Relaxed structures: Fm-3m Pt(100) on P42/n Zr3Ge(100)

8 cells of Pt(100) on 1 of Zr3Ge(100), with [011] along [001]; the film is strained by −0.5% and −1.9% in the plane and +1.9% along its normal. The learned potential PET-MAD placed the film on the substrate, for up to three pairs of terminations. DFT then relaxed up to 6 Å on each side of the interface, with the rest of the substrate held and the rest of the film rigid, and the same atoms of each slab alone.

The interface (Ge12Pt48Zr36), relaxed in r2SCAN+rVV10:
96
Lattice="5.4603 0 0 0 11.0786 0 0 0 40.96" pbc="T T F"
Ge 1.274 3.308 6.789
Zr 4.08 3.885 6.8
Zr 2.435 10.018 7.504
Zr 5.428 0.938 7.673
Zr 1.501 5.831 7.944
Zr 5.366 8.645 8.371
Ge 4.264 6.015 8.488
Zr 2.728 1.977 8.749
Zr 0.044 3.531 9.514
Ge 3.926 10.632 9.659
Zr 2.703 7.966 9.829
Zr 1.232 10.804 10.352
Zr 2.872 4.658 10.67
Zr 0.177 6.695 10.897
Ge 1.59 2.29 11.463
Zr 4.265 1.544 11.604
Zr 4.251 9.531 12.192
Ge 1.566 8.812 12.356
Zr 0.182 4.361 12.804
Zr 2.912 6.447 13.075
Zr 1.209 0.295 13.444
Zr 2.769 3.147 13.894
Ge 3.894 0.459 14.164
Zr 0.039 7.536 14.289
Zr 2.691 9.081 15.044
Ge 4.296 5.08 15.169
Zr 5.421 2.392 15.439
Zr 1.521 5.244 15.889
Zr 5.278 10.171 16.258
Zr 2.548 1.178 16.528
Ge 1.164 7.806 16.977
Zr 3.939 7.087 17.141
Zr 3.893 4.03 17.724
Ge 1.127 3.31 17.87
Zr 2.619 9.863 18.282
Zr 5.178 0.92 18.632
Zr 1.595 5.901 19.094
Zr 5.427 8.723 19.394
Zr 2.579 1.898 19.729
Ge 4.345 6.085 19.784
Zr 5.393 3.557 20.43
Ge 3.764 10.579 20.651
Zr 3.119 8.029 21.521
Zr 2.835 4.509 22.013
Ge 1.306 1.805 22.144
Zr 0.369 6.688 22.097
Zr 0.739 10.11 22.096
Zr 3.975 1.503 22.62
Pt 0.011 3.821 22.996
Pt 1.878 8.401 23.93
Pt 4.574 8.453 23.865
Pt 2.049 0.067 24.232
Pt 1.713 5.661 24.189
Pt 4.333 5.798 24.166
Pt 2.198 2.856 24.27
Pt 4.798 11.019 24.377
Pt 0.631 1.488 26.22
Pt 3.403 1.489 26.246
Pt 0.508 4.218 26.157
Pt 3.293 4.253 26.24
Pt 0.453 7.022 26.213
Pt 3.18 7.028 26.194
Pt 3.321 9.714 26.222
Pt 0.628 9.698 26.297
Pt 4.688 0.083 28.234
Pt 1.956 2.846 28.215
Pt 4.703 2.861 28.224
Pt 1.895 5.608 28.235
Pt 4.631 5.614 28.226
Pt 4.652 8.377 28.24
Pt 1.964 0.071 28.252
Pt 1.939 8.359 28.25
Pt 0.577 1.46 30.228
Pt 3.307 1.46 30.228
Pt 0.577 4.229 30.228
Pt 3.307 4.229 30.228
Pt 0.577 6.999 30.228
Pt 3.307 6.999 30.228
Pt 0.577 9.769 30.228
Pt 3.307 9.769 30.228
Pt 1.941 0.074 32.224
Pt 4.672 0.074 32.224
Pt 1.941 2.844 32.224
Pt 4.672 2.844 32.224
Pt 1.941 5.614 32.224
Pt 4.672 5.614 32.224
Pt 1.941 8.383 32.224
Pt 4.672 8.383 32.224
Pt 0.577 1.462 34.172
Pt 3.307 1.462 34.172
Pt 0.577 4.231 34.172
Pt 3.307 4.231 34.172
Pt 0.577 7.001 34.172
Pt 3.307 7.001 34.172
Pt 0.577 9.771 34.172
Pt 3.307 9.771 34.172

The strained slab of Fm-3m Pt(100) alone (Pt48), relaxed in r2SCAN+rVV10:
48
Lattice="5.4603 0 0 0 11.0786 0 0 0 23.04" pbc="T T F"
Pt 1.913 0.063 6.581
Pt 4.644 0.063 6.581
Pt 1.914 2.833 6.581
Pt 4.644 2.833 6.581
Pt 1.914 5.603 6.582
Pt 4.644 5.603 6.582
Pt 1.913 8.372 6.582
Pt 4.644 8.372 6.582
Pt 0.548 1.447 8.531
Pt 3.279 1.447 8.531
Pt 0.548 4.217 8.531
Pt 3.279 4.217 8.531
Pt 0.548 6.987 8.531
Pt 3.279 6.987 8.531
Pt 0.548 9.756 8.531
Pt 3.278 9.756 8.531
Pt 1.913 0.061 10.514
Pt 4.643 0.061 10.514
Pt 1.913 2.831 10.514
Pt 4.643 2.831 10.514
Pt 1.913 5.601 10.515
Pt 4.643 5.601 10.515
Pt 1.913 8.37 10.515
Pt 4.643 8.37 10.515
Pt 0.547 1.445 12.514
Pt 3.278 1.445 12.514
Pt 0.547 4.215 12.514
Pt 3.278 4.215 12.514
Pt 0.547 6.984 12.514
Pt 3.278 6.984 12.514
Pt 0.547 9.754 12.514
Pt 3.278 9.754 12.514
Pt 1.912 0.06 14.511
Pt 4.643 0.06 14.511
Pt 1.912 2.829 14.511
Pt 4.643 2.829 14.511
Pt 1.912 5.599 14.511
Pt 4.643 5.599 14.511
Pt 1.912 8.369 14.511
Pt 4.643 8.369 14.511
Pt 0.548 1.447 16.458
Pt 3.278 1.447 16.458
Pt 0.548 4.217 16.458
Pt 3.278 4.217 16.458
Pt 0.548 6.986 16.458
Pt 3.278 6.986 16.458
Pt 0.548 9.756 16.458
Pt 3.278 9.756 16.458

The interface (Ge12Pt48Zr36), relaxed in r2SCAN+rVV10:
96
Lattice="5.4603 0 0 0 11.0786 0 0 0 40.32" pbc="T T F"
Ge 1.363 7.91 6.542
Zr 4.044 7.181 6.674
Ge 1.189 3.239 7.234
Zr 4.011 4.002 7.178
Zr 2.559 9.992 7.863
Zr 5.386 0.949 8.145
Zr 1.455 5.771 8.257
Zr 5.376 8.69 8.873
Ge 4.235 5.976 9.085
Zr 2.7 2.026 9.191
Zr 0.007 3.51 9.971
Ge 3.914 10.656 10.127
Zr 2.721 7.941 10.305
Zr 1.229 10.797 10.802
Zr 2.869 4.634 11.174
Zr 0.156 6.697 11.454
Ge 1.566 2.267 11.903
Zr 4.251 1.547 12.067
Zr 4.251 9.531 12.658
Ge 1.566 8.812 12.821
Zr 0.182 4.361 13.27
Zr 2.912 6.447 13.54
Zr 1.209 0.295 13.909
Zr 2.769 3.147 14.359
Ge 3.894 0.459 14.629
Zr 0.039 7.536 14.754
Zr 2.691 9.081 15.51
Ge 4.296 5.08 15.635
Zr 5.421 2.392 15.904
Zr 1.521 5.244 16.354
Zr 5.278 10.171 16.723
Zr 2.548 1.178 16.994
Ge 1.149 7.808 17.377
Zr 3.915 7.081 17.477
Zr 3.932 3.932 18.287
Ge 1.192 3.249 18.511
Zr 2.4 9.888 18.81
Zr 5.129 1.022 19.072
Zr 1.501 5.916 19.383
Zr 5.183 8.875 19.575
Ge 4.296 6.083 20
Zr 2.61 2.141 20.963
Ge 3.614 10.765 21.123
Zr 5.428 3.512 21.22
Zr 2.913 8.122 21.494
Zr 0.783 10.527 21.82
Zr 2.842 5.029 22.085
Zr 0.231 7.13 22.128
Pt 4.32 0.738 23.349
Pt 1.439 3.348 23.552
Pt 4.225 3.393 23.676
Pt 4.347 9.066 23.68
Pt 1.648 0.748 23.774
Pt 1.644 8.973 23.812
Pt 4.236 6.205 24.043
Pt 1.55 6.146 24.094
Pt 0.218 2.017 25.766
Pt 2.982 2.031 25.815
Pt 0.232 10.41 25.803
Pt 2.995 10.406 25.803
Pt 0.188 4.723 25.916
Pt 0.197 7.675 25.947
Pt 2.929 4.708 25.967
Pt 2.943 7.653 25.96
Pt 1.598 0.662 27.851
Pt 4.33 0.668 27.855
Pt 1.573 3.385 27.891
Pt 4.321 3.393 27.893
Pt 1.57 6.196 27.887
Pt 4.308 6.201 27.904
Pt 1.583 9.011 27.895
Pt 4.309 9.019 27.888
Pt 0.217 2.047 29.875
Pt 2.947 2.047 29.875
Pt 0.217 4.817 29.875
Pt 2.947 4.817 29.875
Pt 0.217 7.587 29.875
Pt 2.947 7.587 29.875
Pt 0.217 10.356 29.875
Pt 2.947 10.356 29.875
Pt 1.581 0.662 31.871
Pt 4.312 0.662 31.871
Pt 1.581 3.432 31.871
Pt 4.312 3.432 31.871
Pt 1.581 6.201 31.871
Pt 4.312 6.201 31.871
Pt 1.581 8.971 31.871
Pt 4.312 8.971 31.871
Pt 0.217 2.049 33.818
Pt 2.947 2.049 33.818
Pt 0.217 4.819 33.818
Pt 2.947 4.819 33.818
Pt 0.217 7.589 33.818
Pt 2.947 7.589 33.818
Pt 0.217 10.358 33.818
Pt 2.947 10.358 33.818

The interface (Ge12Pt48Zr36), relaxed in r2SCAN+rVV10:
96
Lattice="5.4603 0 0 0 11.0786 0 0 0 40.32" pbc="T T F"
Zr 2.363 10.204 6.648
Zr 5.452 0.844 6.87
Zr 1.574 5.7 7.225
Zr 5.414 8.619 7.537
Ge 4.33 5.969 7.677
Zr 2.675 2.034 7.887
Zr 0.001 3.552 8.616
Ge 3.917 10.636 8.808
Zr 2.723 7.969 8.924
Zr 1.23 10.785 9.528
Zr 2.851 4.67 9.878
Zr 0.242 6.699 10.066
Ge 1.566 2.291 10.586
Zr 4.249 1.547 10.726
Zr 4.247 9.521 11.346
Ge 1.577 8.795 11.506
Zr 0.182 4.361 11.952
Zr 2.912 6.447 12.222
Zr 1.209 0.295 12.591
Zr 2.769 3.147 13.041
Ge 3.894 0.459 13.311
Zr 0.039 7.536 13.436
Zr 2.691 9.081 14.192
Ge 4.296 5.08 14.317
Zr 5.421 2.392 14.586
Zr 1.521 5.244 15.036
Zr 5.278 10.171 15.405
Zr 2.548 1.178 15.676
Ge 1.164 7.806 16.125
Zr 3.939 7.087 16.288
Zr 3.939 3.992 16.879
Ge 1.164 3.272 17.043
Zr 2.602 9.893 17.471
Zr 5.249 0.951 17.733
Zr 1.485 5.825 18.11
Zr 5.446 8.685 18.618
Ge 4.281 6.038 18.807
Zr 2.654 2.014 19.029
Zr 5.431 3.519 19.706
Ge 3.979 10.66 19.816
Zr 2.674 8.004 20.015
Zr 2.821 4.684 20.737
Zr 1.34 10.818 20.823
Zr 0.211 6.457 21.228
Ge 1.48 2.372 21.716
Zr 4.195 1.532 21.864
Zr 4.333 9.228 22.159
Pt 3.035 6.822 22.502
Ge 1.607 8.828 22.803
Pt 4.317 4.55 22.925
Pt 1.459 4.751 23.127
Pt 0.233 10.903 23.613
Pt 2.898 10.848 23.662
Pt 5.445 7.263 23.757
Pt 0.148 2.483 23.985
Pt 2.846 2.477 23.95
Pt 4.256 9.182 25.539
Pt 1.524 9.189 25.568
Pt 1.534 6.463 25.725
Pt 1.505 0.943 25.849
Pt 4.24 0.936 25.828
Pt 4.17 6.451 25.81
Pt 1.497 3.836 25.909
Pt 4.214 3.833 25.852
Pt 0.137 7.934 27.712
Pt 2.86 7.928 27.717
Pt 0.143 10.619 27.74
Pt 2.879 10.608 27.727
Pt 0.126 2.342 27.816
Pt 2.867 2.335 27.814
Pt 0.122 5.167 27.821
Pt 2.856 5.16 27.824
Pt 1.495 0.977 29.772
Pt 4.225 0.977 29.772
Pt 1.495 3.747 29.772
Pt 4.225 3.747 29.772
Pt 1.495 6.517 29.772
Pt 4.225 6.517 29.772
Pt 1.495 9.286 29.772
Pt 4.225 9.286 29.772
Pt 0.13 2.362 31.768
Pt 2.86 2.362 31.768
Pt 0.13 5.131 31.768
Pt 2.86 5.131 31.768
Pt 0.13 7.901 31.768
Pt 2.86 7.901 31.768
Pt 0.13 10.671 31.768
Pt 2.86 10.671 31.768
Pt 1.496 0.979 33.715
Pt 4.226 0.979 33.715
Pt 1.496 3.749 33.715
Pt 4.226 3.749 33.715
Pt 1.496 6.519 33.715
Pt 4.226 6.519 33.715
Pt 1.496 9.288 33.715
Pt 4.226 9.288 33.715
